Relaxed structures from a DFT study of Mg substituting for Al at the Σ5 (310)[001] symmetric tilt grain boundary in CsCl-type RuAl

They can include metastable forms and reference structures, such as a clean host or a free molecule. Learned potentials proposed many of the starting structures, and made any amorphous part.

A bicrystal and its third vector (Al77MgRu78), relaxed in r2SCAN:
156
Lattice="8.9491 0 0 0 9.4332 0.0116 0 0.0309 25.0517" pbc="T T T"
Ru 1.493 8.681 0.612
Ru 4.476 8.68 0.612
Ru 7.459 8.681 0.612
Al 0.001 4.096 0.859
Al 2.983 4.097 0.859
Al 5.968 4.097 0.859
Ru 1.492 5.923 1.696
Ru 4.476 5.922 1.694
Ru 7.459 5.923 1.696
Al 0.001 0.98 1.961
Al 2.985 0.98 1.961
Al 5.967 0.98 1.961
Ru 1.493 2.959 2.536
Ru 4.476 2.959 2.535
Ru 7.459 2.959 2.536
Al 0.001 7.752 2.632
Al 2.984 7.751 2.632
Al 5.967 7.751 2.632
Al 0.001 4.802 3.625
Al 2.985 4.803 3.624
Al 5.966 4.803 3.624
Ru 1.493 0.103 3.687
Ru 4.476 0.102 3.687
Ru 7.458 0.103 3.687
Al 0.001 2.034 4.536
Al 2.986 2.034 4.536
Al 5.965 2.034 4.536
Ru 1.493 6.713 4.484
Ru 4.476 6.714 4.485
Ru 7.459 6.713 4.484
Ru 1.494 3.872 5.493
Ru 4.476 3.873 5.493
Ru 7.457 3.872 5.493
Al 0.001 8.549 5.55
Al 2.984 8.549 5.553
Al 5.968 8.549 5.553
Ru 1.495 1.043 6.425
Ru 4.476 1.041 6.43
Ru 7.457 1.043 6.425
Al 0.001 5.797 6.369
Al 2.984 5.8 6.37
Al 5.967 5.8 6.37
Al 0.001 2.889 7.391
Al 2.986 2.887 7.396
Al 5.965 2.887 7.396
Ru 1.489 7.624 7.416
Ru 4.476 7.628 7.416
Ru 7.463 7.624 7.416
Ru 1.493 4.829 8.236
Ru 4.476 4.827 8.236
Ru 7.459 4.829 8.236
Al 0.001 0.136 8.294
Al 2.984 0.126 8.308
Al 5.967 0.126 8.308
Al 0.001 6.603 9.346
Al 2.985 6.609 9.304
Al 5.966 6.609 9.304
Ru 1.494 1.994 9.359
Ru 4.476 1.99 9.375
Ru 7.457 1.994 9.359
Al 0.001 3.943 9.999
Al 2.988 3.952 10.007
Al 5.964 3.952 10.007
Ru 1.498 8.499 10.15
Ru 7.453 8.499 10.15
Ru 4.476 8.496 10.187
Al 0.001 0.814 11.025
Al 2.971 0.809 11.04
Al 5.98 0.809 11.04
Ru 1.507 5.564 11.343
Ru 4.476 5.624 11.348
Ru 7.444 5.564 11.343
Al 2.974 7.641 11.932
Al 5.977 7.641 11.932
Mg 0.001 7.701 12.105
Ru 0.001 2.934 12.217
Ru 2.992 2.935 12.22
Ru 5.959 2.935 12.22
Ru 1.489 0.842 13.167
Ru 4.476 0.812 13.154
Ru 7.462 0.842 13.167
Al 0.001 5.345 13.387
Al 2.987 5.39 13.391
Al 5.965 5.39 13.391
Ru 1.501 3.564 14.22
Ru 4.476 3.567 14.219
Ru 7.45 3.564 14.22
Al 2.973 8.514 14.471
Al 5.978 8.514 14.471
Al 0.001 8.555 14.552
Ru 1.485 6.543 15.051
Ru 4.476 6.537 15.066
Ru 7.467 6.543 15.051
Al 2.99 1.741 15.168
Al 5.961 1.741 15.168
Al 0.001 1.755 15.181
Al 0.001 4.694 16.151
Al 2.982 4.698 16.15
Al 5.969 4.698 16.15
Ru 1.505 9.399 16.24
Ru 4.476 9.383 16.211
Ru 7.447 9.399 16.24
Ru 1.496 2.787 17.018
Ru 4.476 2.788 17.014
Ru 7.456 2.787 17.018
Al 0.001 7.459 17.072
Al 2.985 7.456 17.062
Al 5.967 7.456 17.062
Ru 1.492 5.621 18.025
Ru 4.476 5.621 18.024
Ru 7.459 5.621 18.025
Al 0.001 0.953 18.088
Al 2.994 0.95 18.085
Al 5.958 0.95 18.085
Al 0.001 3.698 18.906
Al 2.985 3.699 18.907
Al 5.966 3.699 18.907
Ru 1.494 8.453 18.959
Ru 4.476 8.451 18.957
Ru 7.457 8.453 18.959
Ru 1.494 1.869 19.948
Ru 7.457 1.869 19.948
Al 0.001 6.609 19.928
Al 2.984 6.607 19.927
Al 5.967 6.607 19.927
Ru 4.476 1.87 19.95
Ru 1.493 4.672 20.776
Ru 4.476 4.671 20.777
Ru 7.459 4.672 20.776
Al 0.001 9.372 20.833
Al 2.985 9.372 20.833
Al 5.967 9.372 20.833
Al 0.001 2.888 21.833
Al 2.984 2.889 21.835
Al 5.968 2.889 21.835
Ru 1.493 7.508 21.895
Ru 4.476 7.508 21.893
Ru 7.458 7.508 21.895
Al 0.001 5.546 22.549
Al 2.984 5.546 22.549
Al 5.967 5.546 22.549
Ru 1.493 1.013 22.716
Ru 4.476 1.014 22.716
Ru 7.459 1.013 22.716
Al 0.001 8.694 23.546
Al 2.985 8.694 23.546
Al 5.967 8.694 23.546
Ru 1.492 3.877 23.883
Ru 4.476 3.877 23.884
Ru 7.459 3.877 23.883
Al 0.001 1.844 24.491
Al 2.984 1.844 24.491
Al 5.967 1.844 24.491
Ru 0.001 6.6 24.749
Ru 2.982 6.6 24.748
Ru 5.97 6.6 24.748
